Relaxed structures: I4/mmm ZrAl3(001) on Fm-3m ErAs(100)

1 cell of ZrAl3(001) on 1 of ErAs(100), with [100] along [011]; the film is strained by +1.6% and +1.6% in the plane and −0.9% along its normal. The learned potential PET-MAD placed the film on the substrate, for up to three pairs of terminations. DFT then relaxed up to 6 Å on each side of the interface, with the rest of the substrate held and the rest of the film rigid, and the same atoms of each slab alone.

The interface (12 Al, 5 As, 5 Er and 4 Zr atoms), relaxed in r2SCAN+rVV10:
26
Lattice="4.0578 0 0 0 4.0578 0 0 0 43.2" pbc="T T F"
As 2.027 2.033 7.011
Er 4.054 0.005 7.158
As 4.054 0.002 9.993
Er 2.027 2.031 9.961
Er 0 0 12.884
As 2.029 2.029 12.884
Er 2.031 2.03 15.74
As 0.002 0.002 15.752
Er 0.003 0.003 18.559
As 2.032 2.032 18.616
Zr 2.035 2.034 21.328
Al 0.006 0.005 21.564
Al 2.036 0.005 23.461
Al 0.006 2.034 23.461
Zr 2.036 2.034 25.493
Al 0.007 0.005 25.597
Al 2.037 0.009 27.739
Al 0.006 2.033 27.738
Al 2.036 2.035 29.851
Zr 0.007 0.006 29.98
Al 2.033 0.005 31.975
Al 0 2.035 31.975
Zr 0.004 0.006 33.991
Al 2.031 2.035 34.097
Al 2.031 0.006 36.161
Al 0.007 2.034 36.16

The strained slab of I4/mmm ZrAl3(001) alone (12 Al and 4 Zr atoms), relaxed in r2SCAN+rVV10:
16
Lattice="4.0578 0 0 0 4.0578 0 0 0 28" pbc="T T F"
Al 0.015 0.011 6.616
Zr 2.044 2.04 6.744
Al 2.044 0.012 8.692
Al 0.015 2.041 8.692
Zr 2.044 2.04 10.718
Al 0.015 0.011 10.825
Al 2.045 0.015 12.974
Al 0.014 2.038 12.973
Al 2.043 2.04 15.086
Zr 0.015 0.011 15.216
Al 2.04 0.011 17.21
Al 0.008 2.041 17.21
Zr 0.012 0.011 19.225
Al 2.038 2.041 19.332
Al 2.039 0.011 21.396
Al 0.015 2.04 21.395

The interface (12 Al, 5 As, 5 Er and 4 Zr atoms), relaxed in r2SCAN+rVV10:
26
Lattice="4.0578 0 0 0 4.0578 0 0 0 43.2" pbc="T T F"
As 2.027 2.033 7.024
Er 4.054 0.005 7.171
As 4.054 0.002 10.006
Er 2.027 2.031 9.974
Er 0 0 12.896
As 2.029 2.029 12.896
As 4.054 0.051 15.759
Er 2.025 2.078 15.752
Er 4.049 0.235 18.549
As 2.021 2.211 18.709
Al 2.004 1.132 21.237
Al 4.033 3.215 21.42
Al 4.033 1.116 23.424
Zr 2.005 3.14 23.499
Al 2.004 1.108 25.554
Al 4.033 3.144 25.558
Zr 2.004 3.131 27.571
Al 4.033 1.102 27.7
Al 2.006 1.105 29.814
Al 4.032 3.129 29.813
Al 2.006 3.13 31.88
Zr 4.036 1.1 32.056
Al 2.004 1.103 34.058
Al 4.033 3.131 34.058
Zr 4.031 1.1 35.997
Al 2.001 3.132 36.185

The strained slab of I4/mmm ZrAl3(001) alone (12 Al and 4 Zr atoms), relaxed in r2SCAN+rVV10:
16
Lattice="4.0578 0 0 0 4.0578 0 0 0 28" pbc="T T F"
Al 1.993 1.206 6.61
Al 4.022 3.235 6.61
Al 4.022 1.206 8.684
Zr 1.994 3.235 8.731
Al 1.993 1.206 10.789
Al 4.023 3.235 10.789
Zr 1.996 3.234 12.783
Al 4.025 1.205 12.912
Al 1.998 1.208 15.026
Al 4.024 3.232 15.025
Al 1.998 3.233 17.092
Zr 4.028 1.203 17.268
Al 1.996 1.206 19.27
Al 4.025 3.234 19.27
Zr 4.023 1.203 21.209
Al 1.993 3.235 21.397
